Relaxed surfaces of Hf4BN3 (C2/m)

Miller indices refer to the conventional cell with roughly a = 10.8 Å, b = 3.2 Å, c = 5.6 Å, beta = 100.0°. A slab's termination, or an adsorbate's site, needn't be the most stable one. Unless it was free, the lattice is the bulk crystal's, which may come from another functional.

A (31-1) slab (5 B, 20 Hf and 15 N atoms), relaxed in r2SCAN:
40
Lattice="6.5083 0 0 3.2367 6.5084 0 0 0 24.2442" pbc="T T F"
B 9.736 6.502 7.379
N 3.268 3.264 7.54
Hf 1.652 1.641 7.593
N 6.48 3.271 7.571
Hf 4.882 4.881 7.64
N 6.515 6.491 7.604
Hf 4.877 1.63 7.66
Hf 8.111 4.883 7.662
N 4.897 4.886 9.747
B 1.624 1.627 9.799
N 4.891 1.628 9.793
N 8.105 4.887 9.781
Hf 0.01 0.007 9.863
Hf 3.249 0.029 9.883
Hf 6.521 3.237 9.89
Hf 3.254 3.253 9.86
N 3.287 0.003 12.127
N 6.484 0.006 12.117
Hf 1.62 1.618 12.132
Hf 4.878 1.65 12.119
B 3.25 3.258 12.122
N 6.504 3.258 12.122
Hf 4.879 4.899 12.112
Hf 8.129 4.867 12.126
Hf 3.253 0.002 14.381
Hf 3.246 3.264 14.385
Hf 6.487 3.28 14.355
B 4.875 4.89 14.445
Hf 3.25 6.488 14.361
N 1.603 1.631 14.497
N 4.903 1.63 14.463
N 8.117 4.889 14.452
N 6.493 0.026 16.64
Hf 1.617 1.636 16.604
Hf 4.897 1.634 16.582
Hf 8.131 4.887 16.584
N 6.528 3.246 16.673
N 3.231 3.253 16.704
Hf 4.848 4.876 16.651
B 3.272 0.015 16.865

A (101) slab (5 B, 20 Hf and 15 N atoms), relaxed in r2SCAN:
40
Lattice="3.252 0 0 0 12.9905 0 0 0 24.2523" pbc="T T F"
B 0 3.248 7.408
N 0 6.593 7.527
Hf 1.626 1.571 7.599
Hf 1.626 4.938 7.601
Hf 1.626 8.146 7.646
N 0 9.785 7.552
N 0 12.879 7.559
Hf 1.626 11.341 7.699
N 1.626 1.625 9.759
Hf 0 3.244 9.778
N 1.626 4.844 9.759
B 1.626 8.133 9.841
N 1.626 11.404 9.774
Hf 0 0.023 9.881
Hf 0 6.515 9.871
Hf 0 9.742 9.937
N 0 3.297 12.035
B 0 0 12.126
Hf 1.626 1.632 12.101
Hf 1.626 4.885 12.11
N 0 6.495 12.126
Hf 1.626 8.105 12.142
N 0 9.694 12.218
Hf 1.626 11.358 12.151
Hf 0 3.249 14.316
B 1.626 4.857 14.411
Hf 0 6.476 14.382
Hf 0 12.968 14.371
N 1.626 1.587 14.478
N 1.626 8.147 14.493
Hf 0 9.747 14.474
N 1.626 11.365 14.493
Hf 1.626 1.649 16.553
Hf 1.626 4.844 16.607
N 0 0.111 16.693
N 0 3.206 16.701
N 0 6.397 16.725
Hf 1.626 8.052 16.651
Hf 1.626 11.419 16.653
B 0 9.743 16.844

A (203) slab (14 B, 56 Hf and 42 N atoms), relaxed in r2SCAN:
112
Lattice="6.504 0 0 -1.626 18.01 0 0 0 26.6336" pbc="T T F"
N 4.878 0.951 7.515
Hf 1.697 17.625 7.727
Hf 4.808 17.623 7.714
N -0.001 16.086 7.888
N 3.252 16.093 7.911
B 0 12.811 8.245
B 3.251 12.813 8.227
Hf 1.616 14.493 8.209
Hf 4.89 14.492 8.206
Hf 1.627 11.196 8.637
Hf 4.875 11.197 8.639
N 0.001 9.525 8.817
N 3.253 9.524 8.816
N 0.002 6.48 9.226
N 3.254 6.478 9.224
Hf 1.627 8.03 9.161
Hf 4.878 8.034 9.16
Hf 4.882 1.716 9.438
Hf 1.627 4.879 9.523
Hf 4.879 4.89 9.526
N 0.005 3.352 9.594
N 3.252 3.352 9.605
Hf 1.625 1.73 9.794
B 0.001 0.051 9.908
B 3.254 0.054 9.919
Hf 0.002 16.421 10.201
Hf 3.254 16.423 10.219
N 1.626 14.743 10.341
N 4.875 14.743 10.335
Hf -0.001 13.147 10.582
Hf 3.251 13.15 10.583
N 1.624 11.54 10.766
N 4.879 11.541 10.768
Hf 0 9.975 11.097
Hf 3.25 9.975 11.097
N 1.624 8.362 11.21
N 4.879 8.362 11.207
Hf 0.001 6.74 11.604
Hf 3.252 6.739 11.604
B 1.628 5.125 11.705
B 4.878 5.128 11.705
Hf -0.012 3.494 11.944
Hf 3.268 3.5 11.929
N 1.628 1.88 12.04
N 4.872 1.881 12.127
Hf -0.023 0.32 12.185
Hf 3.269 0.328 12.222
N -0.007 16.728 12.437
N 3.255 16.723 12.46
Hf 1.627 15.11 12.624
Hf 4.879 15.112 12.63
N 0.001 13.523 12.798
N 3.247 13.518 12.798
Hf 1.625 11.865 13.078
Hf 4.878 11.866 13.075
B 3.252 10.25 13.317
B 0 10.255 13.316
Hf 1.627 8.64 13.556
Hf 4.878 8.639 13.559
N 0.005 6.987 13.836
N 3.251 6.982 13.836
Hf 1.625 5.395 14.01
Hf 4.877 5.393 14.004
N -0.003 3.782 14.173
N 3.259 3.777 14.196
Hf 1.609 2.167 14.411
Hf 4.901 2.175 14.449
N 0.006 0.614 14.507
N 3.25 0.615 14.594
Hf -0.016 17.005 14.704
Hf 3.264 17.011 14.689
B 1.624 15.38 14.928
B 4.878 15.377 14.928
Hf 0 13.766 15.03
Hf 3.25 13.765 15.029
N 1.628 12.143 15.424
N 4.877 12.143 15.426
Hf 0.002 10.53 15.536
Hf 3.252 10.53 15.536
N 1.628 8.965 15.868
N 4.877 8.964 15.866
Hf 0.001 7.355 16.05
Hf 3.253 7.358 16.052
N 1.626 5.762 16.293
N 4.881 5.762 16.299
Hf -0.002 4.082 16.415
Hf 3.25 4.084 16.432
B 1.624 2.441 16.715
B 4.877 2.444 16.725
Hf 3.253 0.765 16.84
N 0 17.153 17.029
N 3.247 17.153 17.039
Hf 1.625 15.626 17.111
Hf 4.877 15.615 17.108
Hf -0.004 0.779 17.196
N -0.002 14.027 17.409
N 3.25 14.025 17.408
Hf 1.625 12.475 17.473
Hf 4.878 12.471 17.474
N -0.001 10.981 17.817
N 3.251 10.98 17.817
Hf 1.625 9.309 17.997
Hf 4.881 9.308 17.995
Hf 1.636 6.012 18.425
Hf 4.866 6.013 18.428
B 0.001 7.692 18.407
B 3.252 7.694 18.388
N 0 4.412 18.723
N 3.253 4.419 18.745
Hf 1.555 2.88 18.906
Hf 4.948 2.882 18.92
N -0.001 1.544 19.118

A (51-2) slab (14 B, 56 Hf and 42 N atoms), relaxed in r2SCAN:
112
Lattice="8.6072 0 0 -3.7189 14.0861 0 0 0 26.2397" pbc="T T F"
N 5.218 0.806 7.636
Hf 4.133 2.595 7.706
Hf 2.183 9.841 7.71
N 2.873 4.519 8.043
N 1.031 11.523 8.052
B 2.367 1.375 8.216
Hf 1.764 6.368 8.223
B 0.544 8.428 8.152
Hf 0.042 13.518 8.165
Hf 1.198 3.299 8.705
N 0.012 5.296 8.744
Hf -0.694 10.369 8.706
N -1.884 12.302 8.729
Hf 0.666 0.129 9.055
Hf -1.219 7.219 9.082
N 8.033 2.08 9.177
N 6.167 9.118 9.214
Hf 6.206 0.906 9.433
Hf 6.832 4.095 9.369
Hf 4.966 11.108 9.365
N 5.57 6.008 9.556
N 3.71 13.053 9.586
Hf 4.413 7.937 9.723
B 4.92 2.814 9.812
B 3.05 9.848 9.774
Hf 3.794 4.79 10.002
Hf 1.921 11.82 10.081
N 2.443 6.65 10.217
N 0.609 13.697 10.198
Hf 3.09 1.571 10.548
Hf 1.242 8.607 10.529
N 1.838 3.471 10.716
N -0.028 10.52 10.718
Hf 0.634 5.419 10.98
Hf -1.235 12.472 10.965
N 1.215 0.33 11.099
N -0.645 7.381 11.114
Hf -0.039 2.249 11.414
Hf -1.87 9.324 11.435
B 7.369 4.195 11.514
B 5.503 11.241 11.516
Hf 6.15 6.116 11.793
N 4.918 8.057 11.827
Hf 4.279 13.179 11.76
N 6.791 1.032 11.882
Hf 5.522 2.944 12.077
Hf 3.651 10.01 12.102
N 4.3 4.897 12.268
N 2.44 11.956 12.274
Hf 3.082 6.824 12.482
Hf 1.25 13.89 12.474
N 3.676 1.742 12.702
N 1.806 8.772 12.696
Hf 2.464 3.684 12.916
Hf 0.592 10.729 12.916
B 1.221 5.591 13.129
B -0.636 12.648 13.11
Hf 1.84 0.469 13.324
Hf -0.008 7.51 13.323
N 0.628 2.412 13.538
N -1.221 9.468 13.544
Hf -0.665 4.35 13.765
Hf -2.497 11.415 13.758
N 6.752 6.283 13.966
N 4.892 13.343 13.972
Hf 5.541 8.23 14.138
Hf 7.389 1.209 14.163
N 6.12 3.121 14.358
N 4.274 10.182 14.413
Hf 3.042 12.124 14.447
Hf 4.913 5.06 14.48
B 3.689 6.998 14.724
B 1.823 14.044 14.726
Hf 4.343 1.904 14.826
Hf 2.454 8.915 14.804
N 3.088 3.823 15.14
N 1.23 10.858 15.126
Hf 1.82 5.767 15.275
Hf -0.049 12.82 15.259
N 2.466 0.683 15.523
N 0.612 7.719 15.522
Hf 1.213 2.582 15.692
Hf -0.657 9.632 15.711
N -0.025 4.543 16.042
N -1.858 11.589 16.023
Hf -1.336 6.419 16.159
Hf -3.209 13.449 16.238
B 7.991 1.339 16.428
B 6.142 8.392 16.466
Hf 4.779 10.302 16.516
N 5.482 5.186 16.654
N 3.622 12.231 16.684
Hf 6.705 3.247 16.807
Hf 6.079 0.058 16.87
Hf 4.226 7.131 16.875
N 3.025 9.121 17.026
N 4.878 2.073 17.063
Hf 3.638 4.024 17.185
Hf 1.804 11.02 17.158
Hf 3.105 0.854 17.535
N 2.469 5.937 17.51
Hf 1.279 7.87 17.533
N 0.573 12.943 17.496
B 1.937 2.778 18.023
Hf -1.179 11.872 18.017
Hf 0.543 4.721 18.074
B 0.041 9.811 18.088
N -0.446 6.716 18.188
N -2.288 13.721 18.197
Hf 0.171 1.558 18.534
Hf -1.598 8.399 18.53
N 7.693 3.347 18.604

A (203) slab (7 B, 28 Hf and 21 N atoms), relaxed in r2SCAN with the first 21 atoms held:
56
Lattice="3.252 0 0 -1.626 18.01 0 0 0 26.4126" pbc="T T F"
Hf 0 9.969 11.045
N 1.626 8.382 11.217
Hf 0 6.745 11.444
B 1.626 5.126 11.655
Hf 0 3.507 11.866
N 1.626 1.871 12.093
Hf 0 0.284 12.265
N 0 16.694 12.486
Hf 1.626 15.095 12.707
N 0 13.508 12.879
Hf 1.626 11.871 13.106
B 0 10.252 13.317
Hf 1.626 8.634 13.528
N 0 6.997 13.755
Hf 1.626 5.41 13.927
N 0 3.811 14.148
Hf 1.626 2.211 14.369
N 0 0.624 14.541
Hf 0 16.998 14.768
B 1.626 15.379 14.979
Hf 0 13.76 15.19
N 1.626 0.965 7.627
Hf 1.626 17.717 7.735
N 0 16.026 7.982
Hf 1.626 14.511 8.229
B 0 12.816 8.263
Hf 1.626 11.204 8.646
N 0 9.539 8.779
Hf 1.626 8.048 9.117
N 0 6.481 9.151
Hf 1.626 1.69 9.538
Hf 1.626 4.876 9.459
N 0 3.345 9.581
B 0 0.022 9.978
Hf 0 16.394 10.236
N 1.626 14.743 10.386
Hf 0 13.142 10.613
N 1.626 11.55 10.794
N 1.626 12.133 15.47
Hf 0 10.523 15.553
N 1.626 8.951 15.835
Hf 0 7.349 16.024
N 1.626 5.772 16.229
Hf 0 4.089 16.387
B 1.626 2.464 16.682
Hf 0 0.788 16.882
N 0 17.179 17.068
Hf 1.626 15.642 17.171
Hf 1.626 12.444 17.542
N 0 14.015 17.489
N 0 10.956 17.85
Hf 1.626 9.284 17.983
Hf 1.626 6.022 18.379
B 0 7.673 18.367
N 0 4.376 18.717
Hf 1.626 2.941 18.845

A (51-2) slab (7 B, 28 Hf and 21 N atoms), relaxed in r2SCAN with the first 21 atoms held:
56
Lattice="7.2844 0 0 2.1971 8.322 0 0 0 26.0468" pbc="T T F"
N 7.274 1.253 11.146
Hf 5.08 0.576 11.307
B 5.107 8.2 11.514
Hf 2.936 7.501 11.722
N 8.027 6.824 11.882
Hf 5.831 6.099 12.124
N 3.645 5.405 12.317
Hf 1.459 4.711 12.51
N 6.548 3.986 12.752
Hf 4.354 3.309 12.912
B 2.184 2.611 13.12
Hf 7.298 1.912 13.327
N 5.104 1.236 13.488
Hf 2.908 0.51 13.73
N 2.919 8.138 13.923
Hf 8.017 7.444 14.116
N 5.822 6.719 14.358
Hf 3.628 6.042 14.518
B 1.458 5.344 14.726
Hf 6.572 4.645 14.933
N 4.378 3.969 15.093
Hf 5.827 4.675 7.729
N 7.832 5.263 7.65
N 3.672 3.952 8.072
B 6.551 2.649 8.226
Hf 1.507 3.503 8.161
N 2.179 1.321 8.709
Hf 4.355 2.024 8.662
Hf 7.323 0.694 9.051
N 7.322 8.304 9.173
Hf 5.074 7.651 9.368
Hf 8.001 6.224 9.462
N 2.905 6.922 9.579
B 5.82 5.481 9.833
Hf 3.641 4.855 10.04
N 1.475 4.092 10.211
Hf 6.562 3.388 10.556
N 4.387 2.676 10.698
Hf 2.189 2.002 10.955
Hf 2.175 3.228 15.275
N 7.259 2.551 15.538
Hf 5.087 1.814 15.711
N 2.886 1.152 16.017
Hf 0.732 0.347 16.164
B 8.024 8.072 16.449
Hf 5.831 7.255 16.529
N 3.672 6.636 16.685
Hf 8.771 5.907 16.896
N 6.508 5.261 17.079
Hf 4.356 4.54 17.177
N 2.192 3.851 17.521
Hf 7.257 3.233 17.556
Hf 2.793 1.864 18.01
B 5.082 2.527 18.082
N 0.69 1.274 18.215
Hf 6.032 0.572 18.529
